Relaxed structures: W(110) on YOF(0001) (rhombohedral oxyfluoride structure)

The metal film is strained to fit the substrate, and the learned potential PET-MAD placed it. DFT then relaxed the substrate's upper half and the film's two nearest planes, with the rest of the film rigid.

The substrate's slab alone (28 F, 28 O and 28 Y atoms), relaxed in r2SCAN+rVV10:
84
Lattice="5.679 3.2788 0 -3.786 13.1151 0 0 0 31.2875" pbc="T T F"
F 1.892 3.277 5.5
F 5.678 3.278 5.5
F -0.001 6.556 5.5
F 3.785 6.556 5.5
F -1.894 9.835 5.5
F 1.892 9.835 5.5
F -0.001 13.114 5.5
Y 1.892 1.092 6.562
Y 0 4.37 6.562
Y 3.785 4.37 6.562
Y -1.893 7.649 6.562
Y 1.893 7.649 6.562
Y -0.001 10.928 6.562
Y 1.892 14.207 6.562
O -0.001 2.185 7.127
O 3.785 2.185 7.127
O 1.892 5.463 7.127
O -0.001 8.742 7.127
O 3.785 8.742 7.127
O -1.894 12.021 7.127
O 1.892 12.021 7.127
O 1.893 1.092 8.813
O 0 4.371 8.813
O 3.786 4.371 8.813
O -1.893 7.65 8.813
O 1.893 7.65 8.813
O 0 10.928 8.813
O 1.893 14.207 8.813
Y 0 2.185 9.375
Y 3.786 2.185 9.375
Y 1.893 5.464 9.375
Y 0 8.743 9.375
Y 3.786 8.743 9.375
Y -1.893 12.021 9.375
Y 1.893 12.021 9.375
F 0 0 10.426
F 1.893 3.279 10.426
F 0 6.558 10.426
F 3.786 6.558 10.426
F -1.893 9.836 10.426
F 1.893 9.836 10.426
F 0 13.115 10.426
F 0 2.186 11.783
F 3.786 2.186 11.783
F 1.893 5.465 11.783
F 0 8.743 11.783
F 3.786 8.743 11.783
F -1.893 12.022 11.783
F 1.893 12.022 11.783
Y 0 -0.001 12.832
Y 1.893 3.278 12.832
Y 0 6.557 12.832
Y 3.786 6.557 12.832
Y -1.893 9.836 12.832
Y 1.893 9.836 12.832
Y 0 13.114 12.832
O 1.892 1.092 13.394
O -0.001 4.371 13.394
O 3.786 4.371 13.394
O -1.893 7.65 13.394
O 1.893 7.65 13.394
O 0 10.929 13.394
O 1.893 14.207 13.394
O 1.892 3.278 15.077
O 5.678 3.278 15.077
O -0.001 6.556 15.077
O 3.785 6.556 15.077
O -1.894 9.835 15.077
O 1.892 9.835 15.077
O -0.001 13.114 15.077
Y 1.892 1.092 15.642
Y -0.001 4.371 15.642
Y 3.785 4.371 15.642
Y -1.894 7.649 15.642
Y 1.892 7.649 15.642
Y -0.001 10.928 15.642
Y 1.892 14.207 15.642
F -0.001 2.185 16.704
F 3.785 2.185 16.704
F 1.892 5.464 16.704
F -0.001 8.742 16.704
F 3.785 8.742 16.704
F -1.894 12.021 16.704
F 1.892 12.021 16.704

The strained film alone (48 W atoms), relaxed in r2SCAN+rVV10:
48
Lattice="5.679 3.2788 0 -3.786 13.1151 0 0 0 31.2875" pbc="T T F"
W 0.493 0.793 19.096
W 3.332 2.432 19.096
W 0.808 3.525 19.096
W 3.648 5.164 19.096
W 1.124 6.257 19.096
W -1.4 7.35 19.096
W 3.963 7.896 19.096
W 1.439 8.989 19.096
W -1.085 10.082 19.096
W 1.755 11.722 19.096
W -0.769 12.815 19.096
W 2.07 14.454 19.096
W 1.907 1.612 21.235
W -0.617 2.705 21.235
W 4.747 3.251 21.235
W 2.223 4.344 21.235
W -0.301 5.437 21.235
W 2.538 7.077 21.235
W 0.014 8.169 21.235
W -2.51 9.262 21.235
W 2.854 9.809 21.235
W 0.33 10.902 21.235
W -2.194 11.995 21.235
W 0.645 13.634 21.235
W 0.483 0.793 23.45
W 3.322 2.432 23.45
W 0.798 3.525 23.45
W 3.638 5.164 23.45
W 1.114 6.257 23.45
W -1.41 7.35 23.45
W 3.953 7.897 23.45
W 1.429 8.99 23.45
W -1.095 10.082 23.45
W 1.745 11.722 23.45
W -0.779 12.815 23.45
W 2.06 14.454 23.45
W 1.902 1.612 25.686
W -0.622 2.705 25.686
W 4.742 3.252 25.686
W 2.218 4.345 25.686
W -0.306 5.438 25.686
W 2.534 7.077 25.686
W 0.009 8.17 25.686
W -2.515 9.263 25.686
W 2.849 9.809 25.686
W 0.325 10.902 25.686
W -2.199 11.995 25.686
W 0.64 13.635 25.686
